Relaxed structures: Fm-3m NbN(100) on P-421m BaS3(001)

5 cells of NbN(100) on 1 of BaS3(001), with [031] along [100]; the film is strained by −1.4% and −1.4% in the plane and +0.8% along its normal. The learned potential PET-MAD placed the film on the substrate, for up to three pairs of terminations. DFT then relaxed up to 6 Å on each side of the interface, with the rest of the substrate held and the rest of the film rigid, and the same atoms of each slab alone.

The interface (10 Ba, 30 N, 30 Nb and 30 S atoms), relaxed in r2SCAN+rVV10:
100
Lattice="6.8689 0 0 0 6.8689 0 0 0 48" pbc="T T F"
S 5.651 2.229 6.935
S 1.2 4.654 6.948
S 6.857 3.437 8.112
Ba 6.864 0.014 8.802
Ba 3.431 3.442 8.8
S 3.437 0.001 9.671
S 2.197 1.24 10.774
S 4.675 5.627 10.77
S 5.623 2.189 11.036
S 1.236 4.675 11.033
S 6.867 3.432 12.151
Ba 0 0 13.011
Ba 3.434 3.434 13.011
S 3.434 0 13.875
S 2.204 1.231 14.998
S 4.665 5.638 14.998
S 5.638 2.204 15.188
S 1.231 4.665 15.188
S 0 3.434 16.311
Ba 0 0 17.175
Ba 3.434 3.434 17.175
S 3.434 0 18.039
S 2.204 1.231 19.162
S 4.665 5.638 19.162
S 5.638 2.204 19.352
S 1.231 4.665 19.352
S 0 3.434 20.475
Ba 0 0 21.339
Ba 3.434 3.434 21.339
S 3.426 6.868 22.184
S 2.221 1.247 23.326
S 4.686 5.663 23.315
S 5.586 2.153 23.508
S 1.209 4.65 23.545
S 6.816 3.375 24.636
Ba 0.201 0.043 25.544
Ba 3.491 3.673 25.548
S 2.976 1.063 27.254
S 1.107 4.509 27.289
S 4.352 6.304 27.284
N 0.704 2.268 29.613
N 3.527 3.628 29.611
Nb 1.472 4.287 29.648
N 4.902 0.946 29.835
Nb 2.778 1.558 29.822
N 6.285 5.071 29.753
Nb 4.228 5.731 29.834
N 2.157 6.366 29.771
Nb 0.137 0.237 29.943
Nb 5.565 3.058 29.932
Nb 3.606 3.744 31.847
Nb 0.863 2.198 31.853
Nb 6.116 4.964 31.924
Nb 2.051 6.566 31.928
Nb 4.858 0.81 31.961
N 5.636 2.834 32.035
N 1.444 4.362 31.95
N 6.848 0.152 32.071
N 2.943 1.704 32.054
N 4.056 5.761 32.069
N 0.662 2.392 34.108
N 3.409 3.557 34.122
Nb 1.465 4.319 34.139
N 4.884 0.908 34.245
Nb 2.673 1.496 34.233
Nb 5.468 3.131 34.232
N 6.391 5.134 34.158
N 2.242 6.284 34.169
Nb 0.237 0.337 34.277
Nb 4.312 5.564 34.263
N 0.071 0.226 36.391
Nb 4.879 0.913 36.391
N 2.818 1.6 36.391
Nb 0.757 2.287 36.391
N 5.566 2.974 36.391
Nb 3.505 3.66 36.391
N 1.444 4.347 36.391
Nb 6.253 5.034 36.391
N 4.192 5.721 36.391
Nb 2.131 6.408 36.391
N 4.881 0.911 38.561
N 0.76 2.285 38.561
N 3.507 3.659 38.561
N 6.255 5.032 38.561
N 2.134 6.406 38.561
Nb 0.073 0.224 38.763
Nb 2.821 1.598 38.763
Nb 5.568 2.972 38.763
Nb 1.447 4.345 38.763
Nb 4.194 5.719 38.763
Nb 4.891 0.908 40.692
Nb 0.77 2.282 40.692
Nb 3.517 3.656 40.692
Nb 6.265 5.03 40.692
Nb 2.143 6.403 40.692
N 0.084 0.222 40.98
N 2.832 1.596 40.98
N 5.579 2.97 40.98
N 1.458 4.344 40.98
N 4.205 5.718 40.98

The strained slab of Fm-3m NbN(100) alone (30 N and 30 Nb atoms), relaxed in r2SCAN+rVV10:
60
Lattice="6.8689 0 0 0 6.8689 0 0 0 25.6" pbc="T T F"
N 4.635 0.883 6.945
N 0.513 2.256 6.943
N 3.26 3.629 6.941
N 6.009 5.004 6.939
N 1.888 6.377 6.942
Nb 6.699 0.193 7.318
Nb 2.576 1.568 7.319
Nb 5.323 2.944 7.318
Nb 1.202 4.316 7.317
Nb 3.951 5.688 7.318
Nb 4.652 0.874 9.275
Nb 0.532 2.246 9.275
Nb 3.28 3.621 9.274
Nb 6.024 4.995 9.274
Nb 1.904 6.372 9.274
N 6.71 0.187 9.505
N 2.591 1.563 9.505
N 5.339 2.935 9.504
N 1.216 4.31 9.502
N 3.962 5.683 9.504
N 4.592 0.896 11.528
N 0.471 2.27 11.527
N 3.219 3.644 11.527
N 5.966 5.017 11.526
N 1.845 6.392 11.528
Nb 6.625 0.224 11.835
Nb 2.505 1.597 11.834
Nb 5.252 2.97 11.834
Nb 1.131 4.345 11.834
Nb 3.878 5.717 11.834
N 0.134 0.107 13.919
Nb 4.942 0.794 13.919
N 2.881 1.481 13.919
Nb 0.821 2.168 13.919
N 5.629 2.855 13.919
Nb 3.568 3.542 13.919
N 1.508 4.228 13.919
Nb 6.316 4.915 13.919
N 4.255 5.602 13.919
Nb 2.195 6.289 13.919
N 4.944 0.792 16.088
N 0.823 2.166 16.088
N 3.571 3.54 16.088
N 6.318 4.913 16.088
N 2.197 6.287 16.088
Nb 0.137 0.105 16.291
Nb 2.884 1.479 16.291
Nb 5.631 2.853 16.291
Nb 1.51 4.226 16.291
Nb 4.258 5.6 16.291
Nb 4.954 0.789 18.22
Nb 0.833 2.163 18.22
Nb 3.58 3.537 18.22
Nb 6.328 4.911 18.22
Nb 2.207 6.285 18.22
N 0.147 0.103 18.508
N 2.895 1.477 18.508
N 5.642 2.851 18.508
N 1.521 4.225 18.508
N 4.269 5.599 18.508
